Relaxed point defects in MgCdSn2As4 (I-4)

Each is one defect in a periodic cell, named by the atoms that it adds and removes. Nearby atoms may have rearranged, and its site needn't be the most stable one. Unless it was free, the lattice is the bulk crystal's, which may come from another functional.

Mg in place of one As atom (As23Cd6Mg7Sn12, charge +1), relaxed in r2SCAN+rVV10:
48
Lattice="3.0468 -9.1404 -5.9543 3.0468 9.1404 -5.9543 9.1404 -3.0468 5.9543" pbc="T T T"
Cd 6.248 -3.007 -8.877
As 10.7 -1.424 -7.627
As 7.802 -4.675 -7.533
As 4.564 -1.468 -7.515
As 4.567 4.611 -7.54
As 7.579 1.661 -7.411
Mg 9.182 -3.007 -6.099
Sn 6.168 -6.029 -6.038
Mg 3.084 -2.97 -5.969
Sn 6.004 0.075 -6.01
As 7.721 -7.612 -4.58
As 10.736 -4.448 -4.617
As 7.58 -1.499 -4.621
As 13.697 -1.475 -4.585
As 10.691 1.634 -4.583
As 4.563 1.655 -4.58
As 4.674 -4.475 -4.536
As 7.581 4.6 -4.452
As 4.645 7.715 -4.516
Cd 9.31 -0.144 -3.254
Cd 3.076 -6.024 -3.134
Cd 9.256 -5.986 -3.086
Sn 12.203 -2.983 -3.063
Sn 6.03 -8.938 -2.964
Sn 6.17 -2.98 -2.981
Cd 3.134 0.109 -2.986
Sn 6.294 2.728 -2.911
As 10.743 -7.541 -1.527
As 7.668 -4.533 -1.527
As 10.725 -1.445 -1.49
As 4.775 -1.37 -1.4
As 1.52 1.535 -1.444
As 10.61 4.39 -1.374
Mg 6.738 0.695 -0.492
Sn 9.17 -9.057 -0.115
Sn 3.026 -3.053 -0.076
Sn 9.198 -3.01 -0.061
Mg 6.094 -5.945 -0.017
Mg 12.175 0.144 0.002
Sn 8.915 2.757 -0.005
Mg 12.138 6.07 -0.038
As 7.727 -1.289 1.309
Mg 5.067 -1.188 1.3
As 10.693 -4.508 1.483
As 10.745 1.633 1.529
Sn 9.135 -6.024 2.936
Cd 6.345 -3.156 2.951
Sn 9.272 0.087 2.989

Mg in place of one As atom (As23Cd6Mg7Sn12, charge +3), relaxed in r2SCAN+rVV10:
48
Lattice="3.0468 -9.1404 -5.9543 3.0468 9.1404 -5.9543 9.1404 -3.0468 5.9543" pbc="T T T"
Cd 6.067 -2.931 -8.999
Sn 9.175 -0.054 -8.908
As 10.731 -1.51 -7.453
As 7.678 1.529 -7.488
As 7.656 -4.584 -7.417
As 4.558 -1.512 -7.398
As 4.554 4.519 -7.443
Sn 5.959 -6.1 -5.994
Sn 6.151 0.017 -6.016
Sn 6.075 6.047 -6.007
Mg 15.203 -3.084 -5.933
Mg 3.044 -3.037 -5.943
Mg 9.201 -2.941 -5.939
Mg 3.061 3.076 -5.913
As 10.796 -4.528 -4.553
As 7.607 -7.547 -4.507
As 4.564 -4.535 -4.492
As 7.58 -1.541 -4.488
As 13.693 -1.537 -4.519
As 4.613 1.493 -4.49
As 10.682 1.589 -4.483
As 7.675 4.578 -4.504
As 4.647 7.639 -4.526
Cd 9.379 -0.225 -3.175
Sn 6.075 3.105 -3.139
Cd 3.046 -6.111 -3.027
Sn 6.113 -3.085 -2.993
Cd 2.991 0.013 -3.026
Cd 9.24 -6 -2.916
Sn 12.235 -3 -2.95
As 4.531 -1.589 -1.574
As 10.703 -7.612 -1.461
As 7.598 -4.564 -1.473
As 1.457 1.48 -1.496
As 10.701 -1.543 -1.38
As 10.689 4.471 -1.434
Sn 9.123 2.838 -0.147
Sn 9.148 -9.1 0.003
Mg 6.099 -6.108 -0.022
Sn 9.124 -3.078 0.011
Mg 6.233 2.99 -0.047
Mg 5.83 -0.34 0.211
As 10.642 -4.608 1.457
As 7.676 -1.514 1.488
As 10.676 1.491 1.506
Sn 9.175 -6.097 2.996
Cd 6.192 -3.085 3.005
Sn 9.143 0.02 2.993

Mg in place of one As atom (As23Cd6Mg7Sn12, charge -1), loosely relaxed in r2SCAN+rVV10:
48
Lattice="3.0468 -9.1404 -5.9543 3.0468 9.1404 -5.9543 9.1404 -3.0468 5.9543" pbc="T T T"
Cd 6.088 -2.977 -8.949
Sn 9.165 -0.02 -8.904
As 7.69 -4.618 -7.477
As 4.488 -1.469 -7.476
As 10.69 -1.553 -7.437
As 7.652 1.509 -7.412
As 4.553 4.608 -7.447
Sn 6.022 -6.073 -6.009
Sn 6.057 -0.024 -5.98
Sn 6.144 5.997 -5.901
Mg 9.147 -2.941 -5.839
As 10.945 -4.583 -4.646
As 4.533 1.522 -4.568
As 7.645 -7.608 -4.537
As 4.59 -4.514 -4.483
As 13.739 -1.532 -4.488
As 10.714 1.528 -4.486
As 4.639 7.627 -4.513
As 7.652 -1.356 -4.368
As 7.568 4.383 -4.404
Cd 3.067 -6.077 -2.96
Cd 9.314 -5.982 -2.991
Sn 6.153 -3.021 -2.992
Sn 12.099 -2.913 -2.984
Cd 3.082 -0.032 -2.998
Cd 9.163 5.979 -2.991
Sn 6.287 2.533 -2.916
Cd 8.916 0.521 -2.754
As 10.738 -7.665 -1.512
As 7.64 -4.569 -1.493
As 4.622 -1.57 -1.452
As 10.545 -1.378 -1.533
As 1.474 1.432 -1.455
As 10.569 4.374 -1.399
Sn 9.044 2.34 -0.392
Mg 6.177 0.031 -0.108
Sn 9.17 -9.14 -0.016
Mg 6.139 -6.096 0.016
Mg 12.19 -6.093 -0.034
Sn 9.164 -3.005 -0.034
Mg 12.172 0.01 -0.028
Mg 6.217 3.106 -0.023
Mg 12.097 5.972 0.003
As 10.661 -4.576 1.427
As 7.608 -1.502 1.446
As 10.702 1.483 1.49
Sn 9.207 -0.047 2.95
Sn 9.133 -6.039 2.961

Mg in place of one As atom (As23Cd6Mg7Sn12, charge +2, atomic moments summing to 0.6 μB), relaxed in r2SCAN+rVV10:
48
Lattice="3.0468 -9.1404 -5.9543 3.0468 9.1404 -5.9543 9.1404 -3.0468 5.9543" pbc="T T T"
Cd 6.199 -2.984 -8.933
As 10.707 -1.42 -7.629
As 7.734 -4.614 -7.509
As 4.571 -1.475 -7.492
As 4.57 4.595 -7.529
As 7.585 1.668 -7.415
Mg 9.183 -2.978 -6.101
Sn 6.138 -6.032 -6.021
Mg 3.085 -2.973 -5.957
Sn 6.051 0.065 -6.01
Mg 3.072 3.154 -5.939
As 7.711 -7.61 -4.586
As 10.696 -4.47 -4.617
As 7.596 -1.506 -4.591
As 13.697 -1.487 -4.584
As 10.7 1.623 -4.58
As 4.66 -4.478 -4.523
As 4.616 1.623 -4.516
As 7.61 4.613 -4.467
As 4.651 7.717 -4.523
Cd 9.374 -0.186 -3.26
Cd 3.067 -6.033 -3.133
Cd 9.24 -6.012 -3.068
Sn 12.22 -3.017 -3.076
Sn 6.029 -8.939 -2.958
Sn 6.169 -2.996 -2.979
Cd 3.115 0.09 -2.977
Sn 6.258 2.884 -2.892
As 10.74 -7.535 -1.514
As 7.669 -4.537 -1.525
As 10.762 -1.479 -1.477
As 1.519 1.546 -1.464
As 4.758 -1.394 -1.409
As 10.654 4.423 -1.406
Mg 6.682 0.67 -0.474
Sn 9.178 -9.066 -0.111
Sn 3.017 -3.049 -0.083
Sn 9.193 -3.014 -0.063
Sn 8.956 2.844 -0.07
Mg 6.11 -5.962 -0.018
As 7.715 -1.282 1.292
Mg 5.05 -1.19 1.307
As 10.691 -4.507 1.48
As 10.704 1.595 1.482
Sn 9.156 -6.042 2.925
Cd 6.344 -3.136 2.951
Sn 9.234 0.085 2.989
Mg 9.113 -3.047 5.917

Cd in place of one As atom (As23Cd7Mg6Sn12, charge -3), loosely relaxed in r2SCAN+rVV10:
48
Lattice="3.0468 -9.1404 -5.9543 3.0468 9.1404 -5.9543 9.1404 -3.0468 5.9543" pbc="T T T"
Cd 6.059 -2.685 -8.931
Cd 6.115 3.052 -8.781
As 7.596 -4.296 -7.56
As 10.571 -1.415 -7.419
As 4.465 4.594 -7.386
As 4.412 -1.436 -7.305
As 7.56 1.401 -7.346
Sn 6.363 -6.082 -6.133
Mg 3.1 -3.242 -5.954
Sn 6.013 6.159 -5.957
Mg 3.112 -9.043 -5.852
Mg 9.16 -3.008 -5.95
Mg 9.046 2.964 -5.898
Sn 12.072 0.01 -5.848
Sn 5.951 0.081 -5.838
As 4.682 -4.79 -4.544
As 7.517 -1.572 -4.509
As 4.406 1.678 -4.486
As 7.577 4.644 -4.547
As 10.781 -4.386 -4.449
As 13.696 -1.462 -4.403
As 4.742 7.841 -4.425
As 10.469 1.439 -4.261
Cd 9.203 -6.08 -3.163
Sn 6.376 -8.729 -3.087
Sn 6.063 -3.174 -3.046
Cd 2.959 0.039 -3.033
Sn 6.007 3.195 -3.039
Sn 12.144 -2.902 -2.868
Sn 12.082 3.045 -2.935
Cd 9.035 6.051 -2.807
Cd 8.6 -0.057 -2.6
As 4.504 -1.631 -1.622
As 10.589 -7.659 -1.466
As 7.578 -4.706 -1.505
As 10.532 -1.483 -1.412
As 1.53 1.59 -1.443
As 10.762 4.65 -1.358
Cd 7.184 1.744 -1.136
Mg 6.391 -0.623 -0.231
Sn 9.196 -3.222 0.007
Mg 12.013 0.087 0.036
Sn 9.171 3.097 0.057
As 5.216 1.522 0.811
As 10.703 -4.772 1.476
As 7.737 -1.748 1.615
As 10.696 1.646 1.627
Sn 9.148 0.029 2.989

Cd in place of one Sn atom (As24Cd7Mg6Sn11, charge -2), relaxed in r2SCAN+rVV10:
48
Lattice="3.0468 -9.1404 -5.9543 3.0468 9.1404 -5.9543 9.1404 -3.0468 5.9543" pbc="T T T"
Cd 6.171 -3.079 -8.88
Cd 6.066 3.04 -8.876
As 4.554 -1.545 -7.459
As 7.662 -4.599 -7.392
As 10.639 -1.528 -7.428
As 7.634 1.495 -7.393
As 4.538 4.611 -7.385
Sn 6.1 -6.018 -5.955
Sn 12.177 -0.002 -5.96
Mg 3.056 2.989 -5.956
Mg 3.054 9.132 -5.953
Mg 9.086 -3.055 -5.949
Sn 6.015 0.01 -5.939
As 7.587 -7.644 -4.514
As 10.703 -4.563 -4.543
As 7.584 -1.522 -4.494
As 13.697 -1.549 -4.484
As 10.656 1.537 -4.494
As 4.588 1.566 -4.508
As 7.597 4.538 -4.504
As 4.596 7.629 -4.495
As 4.536 -4.551 -4.445
Cd 3.049 0.049 -3.061
Sn 6.087 -9.133 -2.975
Cd 9.154 -6.094 -3.036
Sn 12.182 -3.082 -2.988
Sn 6.074 -3.015 -2.978
Cd 6.107 3.03 -2.961
Sn 12.171 3.039 -2.969
Cd 9.115 6.046 -3.017
Cd 9.101 0.011 -2.943
As 10.686 -7.633 -1.486
As 7.608 -4.559 -1.515
As 10.679 -1.554 -1.507
As 4.581 -1.472 -1.492
As 7.61 1.522 -1.45
As 10.674 4.546 -1.453
As 1.521 1.539 -1.446
Mg 12.186 -6.093 -0.001
Mg 6.085 -6.038 0.002
Sn 3.123 -3.04 0.013
Sn 9.132 -3.046 -0.013
Mg 6.153 0.007 0.003
Sn 9.156 2.955 -0.011
As 10.63 -4.604 1.46
As 7.645 -1.52 1.501
As 10.719 1.493 1.491
Sn 9.182 -0.004 2.977

Cd in place of one Sn atom (As24Cd7Mg6Sn11, charge -1, atomic moments summing to 0.6 μB), relaxed in r2SCAN+rVV10:
48
Lattice="3.0468 -9.1404 -5.9543 3.0468 9.1404 -5.9543 9.1404 -3.0468 5.9543" pbc="T T T"
Cd 6.179 -3.097 -8.892
Sn 9.129 0.001 -8.923
Cd 6.068 3.043 -8.875
As 4.553 -1.555 -7.463
As 10.644 -1.528 -7.429
As 7.636 1.502 -7.394
As 4.536 4.611 -7.39
As 7.68 -4.608 -7.35
Sn 6.023 0.008 -5.965
Mg 3.062 2.99 -5.962
Sn 6.088 -6.043 -5.936
Mg 9.117 -3.035 -5.929
Mg 3.057 9.127 -5.95
As 7.585 -7.647 -4.493
As 10.7 -4.568 -4.524
As 7.572 -1.513 -4.49
As 13.706 -1.54 -4.489
As 4.584 1.539 -4.503
As 10.657 1.542 -4.5
As 7.603 4.554 -4.499
As 4.597 7.616 -4.487
As 4.534 -4.55 -4.448
Cd 3.039 0.041 -3.051
Cd 9.152 -6.099 -3.023
Sn 12.192 -3.072 -3.006
Sn 6.07 -3.021 -2.982
Cd 9.093 0.035 -2.966
Cd 6.099 3.042 -3.011
Sn 12.177 3.04 -2.983
Cd 9.122 6.058 -3.017
As 10.684 -7.635 -1.484
As 7.605 -4.558 -1.516
As 4.579 -1.478 -1.493
As 10.676 -1.541 -1.511
As 10.683 4.55 -1.462
As 1.519 1.533 -1.446
As 7.584 1.534 -1.417
Sn 9.132 -9.144 -0.011
Mg 12.181 -6.099 -0.005
Mg 6.083 -6.033 -0.001
Sn 3.116 -3.041 -0.001
Sn 9.134 -3.049 -0.025
Mg 6.124 -0.008 0.023
Sn 9.168 2.983 -0.005
As 10.635 -4.6 1.455
As 7.656 -1.523 1.495
As 10.717 1.484 1.489
Sn 9.176 -0.005 2.979

Sn in place of one Cd atom (As24Cd5Mg6Sn13, charge +2), relaxed in r2SCAN+rVV10:
48
Lattice="3.0468 -9.1404 -5.9543 3.0468 9.1404 -5.9543 9.1404 -3.0468 5.9543" pbc="T T T"
Cd 6.094 -3.072 -8.936
As 7.619 -4.574 -7.396
As 4.561 -1.537 -7.422
As 10.641 -1.504 -7.407
As 7.633 1.506 -7.428
As 4.556 4.573 -7.43
Sn 6.105 -6.153 -5.978
Mg 9.138 -3.048 -5.945
Sn 6.021 -0.003 -5.921
As 7.635 -7.626 -4.489
As 4.579 -4.554 -4.489
As 10.717 -4.522 -4.518
As 7.575 -1.555 -4.515
As 13.7 -1.559 -4.499
As 10.644 1.521 -4.501
As 4.563 1.555 -4.456
As 4.585 7.599 -4.492
As 7.611 4.529 -4.445
Sn 6.13 -9.162 -3.034
Sn 3.045 -6.103 -2.991
Cd 9.169 -6.052 -3.005
Cd 3.024 -0.007 -2.983
Cd 9.099 -0.013 -2.987
Sn 12.164 -3.069 -2.914
Sn 6.103 -3.02 -2.922
Sn 6.078 3.045 -2.94
As 10.701 -7.614 -1.513
As 7.615 -4.559 -1.48
As 4.581 -1.511 -1.465
As 10.659 -1.524 -1.475
As 1.488 1.531 -1.488
As 7.596 1.532 -1.467
As 10.704 4.541 -1.458
Sn 9.139 -9.078 -0.039
Mg 12.143 -6.086 -0.015
Mg 6.107 -6.043 0.012
Sn 3.117 -3.048 0.03
Sn 9.128 -3.036 0.007
Mg 0.055 -0.028 -0.017
Mg 6.113 -0.002 0.006
Mg 12.17 -0.049 0.012
Sn 9.151 3.03 -0.006
As 10.671 1.5 1.449
As 10.649 -4.588 1.452
As 7.622 -1.506 1.473
Sn 9.111 -6.078 2.919
Sn 9.151 0 2.95
Cd 6.109 -3.045 2.99

Sn in place of one Mg atom (As64Cd16Mg15Sn33, charge +2), relaxed in r2SCAN+rVV10:
128
Lattice="0 -12.1871 -11.9087 -12.1871 0 -11.9087 12.1871 0 -11.9087" pbc="T T T"
As 1.534 -10.668 -31.204
Mg -3.045 -9.14 -29.764
Sn -0.002 -12.184 -29.729
As -1.521 -10.636 -28.287
As 4.57 -10.646 -28.3
As 1.507 -7.63 -28.297
Cd 3.041 -12.185 -26.779
Sn -6.084 -9.147 -26.793
Sn 0 -9.136 -26.79
Cd -3.041 -6.102 -26.786
As 7.565 -10.651 -25.297
As -4.588 -10.647 -25.28
As 1.499 -10.648 -25.286
As -1.505 -7.632 -25.285
As 4.596 -7.623 -25.277
As 1.498 -4.568 -25.293
Sn -9.128 -9.122 -23.758
Sn -3.042 -9.14 -23.812
Sn 3.047 -9.143 -23.826
Mg 0.002 -6.115 -23.826
Mg 6.093 -6.091 -23.804
Sn -3.058 -3.063 -23.759
As -1.529 -10.686 -22.353
As 4.558 -10.681 -22.353
As -4.567 -7.591 -22.362
As 1.534 -7.603 -22.355
As -7.613 -10.69 -22.345
As 10.647 -10.637 -22.303
As 7.64 -7.62 -22.334
As -1.525 -4.615 -22.347
As 4.544 -4.564 -22.333
As 1.536 -1.546 -22.302
Sn -3.046 -12.184 -20.855
Sn 3.038 -6.103 -20.85
Sn -9.131 -12.128 -20.806
Cd -12.126 -9.083 -20.778
Cd -6.082 -9.123 -20.829
Cd -0.002 -9.144 -20.844
Cd 6.075 -9.147 -20.831
Sn -9.124 -6.078 -20.837
Sn -3.063 -6.106 -20.836
Cd -6.105 -3.062 -20.83
Cd -0.066 -3.099 -20.775
Sn -3.062 -0.051 -20.807
As -4.555 -10.684 -19.344
As 1.551 -10.675 -19.349
As 7.645 -10.667 -19.338
As -7.639 -7.602 -19.333
As -1.54 -7.606 -19.34
As 4.547 -7.597 -19.333
As 10.624 -7.591 -19.325
As -4.548 -4.58 -19.333
As 1.56 -4.59 -19.323
As 7.638 -4.585 -19.334
As -1.538 -1.51 -19.297
As 4.537 -1.513 -19.339
Sn -6.1 -12.178 -17.866
Mg -3.064 -9.131 -17.894
Mg 3.046 -9.145 -17.88
Sn -6.092 -6.092 -17.869
Sn -0.005 -6.1 -17.862
Sn 6.094 -6.092 -17.862
Mg -3.051 -3.063 -17.851
Mg 3.046 -3.045 -17.855
Sn -6.088 -0.007 -17.865
Mg -9.133 -9.12 -17.849
As -1.521 -10.648 -16.44
As 4.585 -10.63 -16.401
As 1.522 -7.651 -16.386
As -4.578 -7.637 -16.402
As 7.606 -7.634 -16.391
As -7.607 -4.55 -16.399
As -1.507 -4.555 -16.389
As 4.582 -4.551 -16.39
As 10.667 -4.536 -16.386
As 7.603 -1.557 -16.406
As -4.569 -1.54 -16.392
As 1.517 -1.548 -16.382
Cd -3.103 -12.116 -14.945
Sn -6.113 -9.121 -14.907
Sn -0.06 -9.129 -14.93
Cd -9.125 -6.104 -14.89
Cd -3.064 -6.081 -14.892
Cd 3.039 -6.082 -14.878
Sn -12.127 -3.057 -14.931
Sn -6.075 -3.064 -14.906
Sn -0.003 -3.047 -14.882
Sn 6.084 -3.037 -14.885
Cd -9.082 -0.071 -14.939
Cd -3.046 0 -14.867
As 1.541 -10.659 -13.434
As 4.564 -7.652 -13.388
As -1.498 -7.616 -13.386
As -4.596 -4.561 -13.368
As 1.504 -4.551 -13.378
As 7.622 -4.532 -13.388
As -7.563 -1.535 -13.383
As -1.5 -1.535 -13.377
As 4.586 -1.536 -13.374
As 10.647 -1.528 -13.434
Sn -3.075 -9.12 -11.976
Sn -9.115 -3.062 -11.973
Sn -0.002 -12.185 -11.909
Mg 0.002 -6.073 -11.919
Mg 6.096 -6.094 -11.938
Sn -3.046 -3.043 -11.917
Sn 3.045 -3.046 -11.905
Mg -6.069 -0.001 -11.908
Mg 0.002 0 -11.915
Mg 6.073 0.001 -11.913
As 4.57 -4.596 -10.457
As 1.527 -7.57 -10.438
As -1.532 -4.586 -10.449
As -4.555 -1.506 -10.44
As 1.532 -1.502 -10.444
As 7.614 -1.495 -10.437
Sn -3.042 -6.079 -8.944
Cd -6.081 -3.035 -8.922
Cd 0.001 -3.043 -8.938
Sn 3.048 -0.002 -8.948
As 1.541 -4.578 -7.432
As -1.548 -1.511 -7.44
As 4.557 -1.5 -7.436
Sn 0.007 -6.086 -5.955
Mg 3.07 -3.058 -5.987
Mg -3.043 -3.043 -5.973
Sn 0.004 -0.001 -5.997
As 1.528 -1.541 -4.531

Mg in place of one Sn atom (As64Cd16Mg17Sn31, charge -2), relaxed in r2SCAN+rVV10:
128
Lattice="0 -12.1871 -11.9087 -12.1871 0 -11.9087 12.1871 0 -11.9087" pbc="T T T"
Mg 0.002 -12.183 -35.695
Cd 0.087 -9.187 -32.693
As 1.555 -10.711 -31.185
Sn -6.065 -12.18 -29.77
Mg 3.018 -9.16 -29.804
Sn 0.006 -6.111 -29.771
Mg -3.021 -9.17 -29.738
As -1.473 -10.641 -28.354
As 4.557 -10.653 -28.288
As 1.509 -7.643 -28.287
Cd -9.134 -12.175 -26.782
Cd -2.991 -12.101 -26.829
Sn -0.071 -9.158 -26.83
Sn 6.084 -9.151 -26.803
Sn -6.082 -9.135 -26.796
Cd -3.041 -6.107 -26.788
Cd 3.041 -6.099 -26.789
As -4.587 -10.648 -25.281
As 1.499 -10.64 -25.329
As 7.596 -10.645 -25.283
As -1.489 -7.613 -25.264
As 4.595 -7.633 -25.28
As 1.509 -4.544 -25.281
Mg 0.006 -12.185 -23.863
Mg 6.088 -12.18 -23.826
Sn 3.024 -9.152 -23.836
Sn 9.158 -9.163 -23.793
Sn -9.123 -9.132 -23.816
Sn -3.049 -9.125 -23.821
Mg 0.007 -6.084 -23.816
Sn 3.033 -3.018 -23.796
As -7.604 -10.692 -22.377
As -1.526 -10.685 -22.365
As 4.557 -10.673 -22.352
As -1.53 -4.588 -22.359
As 4.557 -4.588 -22.353
As 10.655 -10.689 -22.305
As -4.567 -7.595 -22.338
As 1.537 -7.592 -22.349
As 7.633 -7.594 -22.349
As 1.537 -1.491 -22.308
Sn -3.048 -12.176 -20.852
Sn -9.161 -12.105 -20.817
Cd -6.109 -9.144 -20.833
Cd -0.007 -9.133 -20.841
Cd 6.104 -9.144 -20.825
Sn -3.046 -6.083 -20.849
Sn 3.035 -6.077 -20.834
Sn 9.152 -6.101 -20.832
Cd -6.081 -3.038 -20.833
Cd -0.087 -2.991 -20.792
Cd 6.081 -3.036 -20.826
Sn -3.024 -0.073 -20.814
As -4.551 -10.678 -19.327
As 1.547 -10.675 -19.337
As 7.654 -10.683 -19.347
As -7.645 -7.604 -19.32
As -1.545 -7.595 -19.331
As 4.552 -7.592 -19.336
As 10.654 -7.624 -19.34
As -4.547 -4.585 -19.323
As 1.533 -4.553 -19.344
As 7.635 -4.585 -19.335
As -1.556 -1.474 -19.276
As 4.534 -1.495 -19.348
Sn 0.002 -12.184 -17.863
Mg -3.046 -9.136 -17.868
Mg 3.056 -9.135 -17.869
Sn -6.094 -6.095 -17.87
Sn -0.003 -6.067 -17.866
Sn 6.093 -6.088 -17.85
Mg -9.134 -3.049 -17.865
Mg -3.02 -3.032 -17.903
Mg 0.001 -0.001 -17.867
Sn 6.071 -0.001 -17.863
Mg 3.022 -3.007 -17.833
As -1.512 -10.641 -16.387
As 4.589 -10.64 -16.396
As -4.583 -7.637 -16.39
As 1.514 -7.631 -16.404
As 7.613 -7.64 -16.408
As 10.675 -4.55 -16.399
As -7.6 -4.549 -16.389
As -1.507 -4.54 -16.377
As 4.575 -4.537 -16.408
As -4.551 -1.534 -16.383
As 1.476 -1.541 -16.441
As 7.602 -1.543 -16.397
Sn 0.009 -9.133 -14.884
Cd -3.041 -6.084 -14.881
Cd 3.041 -6.073 -14.883
Sn -6.081 -3.032 -14.897
Sn 0.071 -3.026 -14.921
Sn 6.084 -3.044 -14.887
Sn 12.179 -3.045 -14.882
Cd 3.001 -0.088 -14.917
Cd 9.135 -0.005 -14.873
As 1.502 -10.647 -13.366
As -1.508 -7.636 -13.371
As 4.592 -7.618 -13.392
As 1.491 -4.571 -13.354
As 7.596 -4.561 -13.39
As -4.592 -4.548 -13.372
As -7.593 -1.537 -13.377
As -1.494 -1.542 -13.416
As 4.592 -1.536 -13.365
As 10.686 -1.532 -13.364
Mg -6.091 -6.092 -11.91
Mg -0.003 -6.1 -11.905
Mg 6.096 -6.093 -11.914
Sn 3.051 -3.062 -11.91
Sn -3.022 -3.03 -11.926
Sn 9.125 -3.048 -11.905
Mg -6.08 -0.003 -11.923
As 1.532 -1.499 -10.452
As 7.607 -1.491 -10.462
As 1.532 -7.597 -10.447
As -1.534 -4.591 -10.439
As 4.57 -4.592 -10.428
As -4.554 -1.508 -10.442
Sn 3.046 -6.1 -8.937
Cd 0.008 -3.048 -8.931
Sn 3.052 -0.005 -8.941
As 1.548 -4.585 -7.421
As -1.544 -1.505 -7.429
As 4.555 -1.502 -7.415
Mg -3.05 -3.047 -5.96
As 1.516 -1.542 -4.48
